Relaxed point defects in TiTaC (R-3m)

Each is one defect in a periodic cell, named by the atoms that it adds and removes. Nearby atoms may have rearranged, and its site needn't be the most stable one. Unless it was free, the lattice is the bulk crystal's, which may come from another functional.

Cu in place of one Ti atom (C18CuTa18Ti17), relaxed in r2SCAN:
54
Lattice="-1.5471 -0.8932 -9.7645 -7.7356 0.8932 9.7645 10.8298 6.2526 -19.5289" pbc="T T T"
C 9.282 5.359 -26.795
Ti 6.216 5.357 -23.161
Cu 9.284 5.36 -23.171
C 6.195 3.577 -22.017
Ta 4.641 4.469 -20.78
Ta 7.756 4.478 -20.791
Ta 4.635 2.676 -18.291
Ta 3.092 5.358 -18.283
Ta 6.192 5.366 -18.297
Ta 9.281 5.359 -18.276
C 6.188 3.572 -17.077
C 3.092 3.575 -17.047
C 4.638 6.254 -17.046
C 7.739 6.254 -17.046
Ti 3.097 1.788 -15.881
Ti 1.547 4.481 -15.865
Ti 4.655 4.46 -15.904
Ti 7.72 4.457 -15.904
Ti 1.545 0.892 -13.406
Ti 0.012 3.598 -13.396
Ti 3.085 3.6 -13.399
Ti 6.189 3.573 -13.398
Ti 4.612 6.25 -13.394
C 0.001 1.785 -12.252
C 3.094 1.786 -12.256
C 1.548 4.442 -12.259
C 4.635 4.471 -12.249
Ta 0.015 0.009 -10.996
Ta -1.545 2.678 -11.015
Ta 1.549 2.663 -11.004
Ta 4.637 2.677 -11.016
Ta 3.075 5.369 -11.02
Ta -1.55 0.892 -8.519
Ta 1.549 0.894 -8.508
Ta 0.008 3.572 -8.532
Ta 3.094 3.575 -8.516
C -3.094 1.783 -7.283
C -0.001 1.783 -7.282
C 3.094 1.786 -7.275
C 1.55 4.469 -7.281
Ti -3.082 -0.007 -6.1
Ti -0.015 -0.009 -6.101
Ti -1.545 2.694 -6.14
Ti 1.541 2.684 -6.116
Ti -3.076 1.765 -3.634
Ti -0.017 1.763 -3.63
C -6.189 0.001 -2.487
C -3.114 0.013 -2.495
C 0.022 0.013 -2.49
C -1.546 2.672 -2.485
Ta -1.548 0.872 -1.255
Ta -4.655 0.904 -1.239
Ta -3.093 1.785 1.249
Ti -4.641 0.885 3.649

Cu in place of one Ta atom (C18CuTa17Ti18), relaxed in r2SCAN:
54
Lattice="-1.5471 -0.8932 -9.7645 -7.7356 0.8932 9.7645 10.8298 6.2526 -19.5289" pbc="T T T"
C 9.319 5.38 -26.774
Ti 6.195 5.353 -23.165
Ti 9.295 5.366 -23.164
C 6.196 3.577 -21.988
Ta 4.647 4.476 -20.755
Ta 7.744 4.471 -20.775
Cu 9.285 5.361 -18.388
Ta 3.065 5.37 -18.275
Ta 6.228 5.37 -18.277
Ta 4.645 2.682 -18.23
C 4.647 6.247 -17.08
C 3.085 3.583 -17.03
C 6.205 3.582 -17.032
C 7.707 6.273 -17.006
Ti 3.076 1.776 -15.89
Ti 1.5 4.5 -15.947
Ti 4.646 4.492 -15.886
Ti 7.787 4.496 -15.942
Ti 1.557 0.899 -13.405
Ti -0.002 3.581 -13.4
Ti 3.112 3.587 -13.394
Ti 6.191 3.574 -13.392
Ti 4.642 6.237 -13.393
C 1.551 4.464 -12.255
C 0.001 1.791 -12.248
C 3.106 1.793 -12.248
C 4.646 4.467 -12.21
Ta 0.001 0.001 -11.02
Ta -1.536 2.68 -10.991
Ta 1.553 2.687 -11.021
Ta 4.639 2.678 -10.988
Ta 3.098 5.362 -11.003
Ta 1.551 0.895 -8.554
Ta -1.552 0.862 -8.51
Ta 0.029 3.602 -8.512
Ta 3.072 3.601 -8.51
C -3.09 1.773 -7.265
C -0.003 1.794 -7.316
C 3.105 1.793 -7.32
C 1.55 4.431 -7.242
Ti -3.089 -0.058 -6.183
Ti 0.06 0.034 -6.108
Ti 1.552 2.616 -6.112
Ti -1.523 2.67 -6.121
Ti -3.073 1.794 -3.629
Ti -0.013 1.795 -3.629
C -6.184 -0.001 -2.483
C -3.094 0.005 -2.491
C 0.011 0.006 -2.479
C -1.544 2.683 -2.446
Ta -4.632 0.895 -1.256
Ta -1.543 0.895 -1.239
Ta -3.081 1.753 1.254
Ti -4.694 0.929 3.653

Cu in place of one C atom (C17CuTa18Ti18, net moment 3.7 μB), relaxed in r2SCAN:
54
Lattice="-1.5471 -0.8932 -9.7645 -7.7356 0.8932 9.7645 10.8298 6.2526 -19.5289" pbc="T T T"
Cu 9.281 5.359 -26.209
Ti 9.28 5.358 -23.28
Ti 6.16 5.348 -23.15
C 6.183 3.569 -22.002
Ta 4.638 4.466 -20.751
Ta 7.751 4.475 -20.788
Ta 9.241 5.335 -18.352
Ta 4.655 2.688 -18.279
Ta 3.131 5.336 -18.342
Ta 6.189 5.341 -18.291
C 3.092 3.566 -17.094
C 4.646 6.257 -17.102
C 7.73 6.254 -17.1
C 6.189 3.573 -16.996
Ti 3.11 1.796 -15.928
Ti 4.586 4.5 -15.901
Ti 7.789 4.497 -15.905
Ti 1.543 4.105 -15.756
Ti 1.557 0.899 -13.443
Ti 3.125 3.546 -13.393
Ti -0.024 3.554 -13.386
Ti 6.185 3.571 -13.399
Ti 4.677 6.235 -13.397
C 1.546 4.467 -12.285
C 0.002 1.786 -12.248
C 3.093 1.785 -12.233
C 4.652 4.463 -12.234
Ta -0.009 -0.005 -11.032
Ta -1.55 2.677 -10.987
Ta 1.545 2.685 -11.022
Ta 4.649 2.684 -10.999
Ta 3.085 5.374 -11.045
Ta -1.549 0.936 -8.578
Ta 1.546 0.893 -8.562
Ta 3.093 3.574 -8.554
Ta -0.015 3.582 -8.526
C -3.101 1.788 -7.33
C 0.006 1.789 -7.337
C 3.092 1.785 -7.311
C 1.545 4.46 -7.336
Ti 1.527 2.689 -6.172
Ti -1.545 2.615 -6.136
Ti -3.409 0.177 -5.991
Ti 0.311 0.18 -5.995
Ti -3.102 1.826 -3.629
Ti 0.002 1.826 -3.632
C -6.188 0.002 -2.483
C -3.094 -0.001 -2.521
C 0.001 0.001 -2.534
C -1.544 2.69 -2.469
Ta -4.638 0.888 -1.258
Ta -1.539 0.878 -1.28
Ta -3.093 1.785 1.21
Ti -4.644 0.871 3.593
